Relaxed structures: R3m RbIO3(11-20) on R-3m CdCN2(01-12)

2 cells of RbIO3(11-20) on 3 of CdCN2(01-12), with [1-102] along [20-2-1]; the film is strained by +2.0% and −3.1% in the plane and +0.7% along its normal. The learned potential PET-MAD placed the film on the substrate, for up to three pairs of terminations. DFT then relaxed up to 6 Å on each side of the interface, with the rest of the substrate held and the rest of the film rigid, and the same atoms of each slab alone.

The interface (21 C, 21 Cd, 12 I, 42 N, 36 O and 12 Rb atoms), relaxed in r2SCAN+rVV10:
144
Lattice="3.5329 5.2726 0 -7.0657 5.2726 0 0 0 51.2" pbc="T T F"
N -1.763 1.879 6.859
N -5.296 7.151 6.859
N -1.763 7.151 6.859
C -5.296 5.977 7.171
C -1.764 5.977 7.171
C 1.769 5.977 7.171
Cd -3.53 3.27 7.258
Cd 0.003 3.27 7.258
Cd -3.53 8.543 7.258
N -5.297 4.783 7.508
N -1.764 4.783 7.508
N 1.769 4.783 7.508
N -3.534 3.132 9.61
N -0.001 3.132 9.61
N -3.534 8.405 9.61
Cd -5.3 4.621 9.947
Cd -1.767 4.621 9.947
Cd 1.765 4.621 9.947
C 0 1.978 10.018
C -3.533 7.251 10.018
C 0 7.251 10.018
N 0.001 0.822 10.425
N -3.532 6.094 10.425
N 0.001 6.095 10.425
N -5.299 4.309 12.307
N -1.766 4.309 12.307
N 1.766 4.309 12.307
Cd 0 0.538 12.783
C -1.766 3.175 12.783
C 1.766 3.174 12.783
Cd -3.533 5.811 12.783
Cd 0 5.811 12.783
C -1.766 8.447 12.783
N -1.766 2.04 13.259
N -5.299 7.313 13.259
N -1.766 7.313 13.259
N 0 0.22 15.129
N -3.533 5.492 15.129
N 0 5.492 15.129
Cd -1.766 1.722 15.604
C -3.533 4.358 15.604
C 0 4.358 15.604
Cd -5.299 6.994 15.604
Cd -1.766 6.994 15.604
C -3.533 9.631 15.604
N -3.533 3.224 16.08
N 0 3.224 16.08
N -3.533 8.496 16.08
N -1.766 1.403 17.95
N -5.299 6.676 17.95
N -1.766 6.676 17.95
Cd -3.533 2.905 18.426
Cd 0 2.905 18.426
C -5.299 5.542 18.426
C -1.766 5.542 18.426
C 1.766 5.542 18.426
Cd -3.533 8.178 18.426
N -5.299 4.408 18.902
N -1.766 4.407 18.902
N 1.766 4.407 18.902
N 0.048 2.595 20.76
N -3.55 7.87 20.787
N -0.019 7.882 20.763
C 0.045 1.462 21.227
Cd -1.754 4.09 21.206
C -3.555 6.726 21.236
C -0.002 6.739 21.213
Cd -5.311 4.065 21.271
Cd 1.782 4.133 21.25
N 0.039 0.329 21.703
N -3.552 5.582 21.679
N 0.01 5.6 21.663
N -1.703 3.8 23.482
N 1.803 3.915 23.663
N -1.843 9.019 23.688
C -1.771 2.654 23.943
Cd 0.031 0.164 24.044
Cd -3.527 5.248 23.983
Cd -0.033 5.316 24.029
C -5.191 8.009 24.008
C -1.8 7.876 24.153
N -1.828 1.526 24.403
N -5.141 6.851 24.399
N -1.766 6.747 24.64
O -3.301 4.125 26.004
O 0.301 0.448 26.38
O -0.552 4.304 26.525
I 1.195 1.894 27.039
I -2.147 4.979 27.107
Rb -2.213 8.657 27.31
Rb 1.275 6.471 27.352
O -4.272 6.473 27.541
O 0.377 1.842 28.649
O -2.472 3.981 28.581
O 2.357 4.177 29.048
O -1.065 6.755 29.084
I 3.184 5.038 30.408
O -2.282 9.419 30.368
Rb -0.295 3.856 30.507
Rb -3.882 6.485 30.467
O 1.289 6.815 30.533
I -0.304 7.681 30.457
O 2.398 4.206 31.83
O -1.135 6.842 31.83
O 0.631 1.567 32.274
O -2.902 4.203 32.274
I 1.502 2.387 33.641
O -0.405 4.131 33.639
I -2.031 5.024 33.641
Rb 1.473 6.464 33.642
O -3.938 6.767 33.639
Rb -2.06 9.1 33.642
O 0.632 1.57 35.01
O -2.901 4.206 35.01
O 2.397 4.203 35.453
O -1.135 6.84 35.453
Rb -0.294 3.828 36.822
I 3.268 5.024 36.82
Rb -3.827 6.464 36.822
O 1.361 6.767 36.819
I -0.265 7.66 36.82
O -2.172 9.403 36.819
O 2.398 4.206 38.189
O -1.135 6.842 38.189
O 0.631 1.567 38.633
O -2.902 4.203 38.633
I 1.465 2.454 40.004
O -0.457 4.203 39.992
I -2.068 5.09 40.004
Rb 1.475 6.542 40.002
O -3.99 6.839 39.992
Rb -2.058 9.178 40.002
O 0.701 1.616 41.445
O -2.832 4.252 41.445
O 2.488 4.35 41.635
O -1.045 6.986 41.635
Rb -0.338 3.813 43.083
Rb -3.871 6.449 43.083
O 1.298 6.755 43.169
O -2.235 9.391 43.169
I 3.161 4.878 43.25
I -0.372 7.514 43.25
O 2.28 3.71 44.321
O -1.253 6.346 44.321

The strained slab of R3m RbIO3(11-20) alone (12 I, 36 O and 12 Rb atoms), relaxed in r2SCAN+rVV10:
60
Lattice="3.5329 5.2726 0 -7.0657 5.2726 0 0 0 32" pbc="T T F"
O 0.502 1.079 6.932
O -3.03 3.714 6.933
I 1.389 2.221 7.995
I -2.144 4.857 7.996
O -0.492 4.087 8.07
Rb 1.402 6.419 8.138
O -4.024 6.724 8.066
Rb -2.13 9.057 8.138
O 0.721 1.672 9.589
O -2.814 4.31 9.589
O 2.442 4.22 9.799
O -1.092 6.856 9.799
Rb -0.31 3.861 11.239
I 3.206 5.055 11.224
Rb -3.843 6.498 11.24
O 1.268 6.809 11.226
I -0.327 7.691 11.224
O -2.264 9.446 11.226
O 2.39 4.177 12.594
O -1.143 6.814 12.594
O 0.623 1.538 13.037
O -2.91 4.175 13.037
I 1.494 2.358 14.404
O -0.414 4.102 14.403
I -2.039 4.995 14.404
Rb 1.464 6.435 14.406
O -3.946 6.738 14.403
Rb -2.068 9.072 14.406
O 0.624 1.541 15.773
O -2.909 4.177 15.773
O 2.389 4.174 16.217
O -1.144 6.811 16.217
Rb -0.302 3.799 17.585
I 3.26 4.995 17.584
Rb -3.835 6.435 17.585
O 1.353 6.738 17.582
I -0.273 7.631 17.584
O -2.18 9.375 17.582
O 2.39 4.177 18.953
O -1.143 6.814 18.953
O 0.623 1.538 19.396
O -2.91 4.175 19.396
I 1.457 2.425 20.768
O -0.466 4.174 20.756
I -2.076 5.061 20.768
Rb 1.467 6.513 20.766
O -3.998 6.81 20.756
Rb -2.066 9.149 20.766
O 0.692 1.587 22.208
O -2.84 4.223 22.208
O 2.48 4.321 22.398
O -1.053 6.957 22.398
Rb -0.346 3.784 23.847
Rb -3.879 6.421 23.847
O 1.29 6.726 23.933
O -2.243 9.362 23.933
I 3.152 4.849 24.014
I -0.38 7.485 24.014
O 2.272 3.681 25.085
O -1.261 6.317 25.085
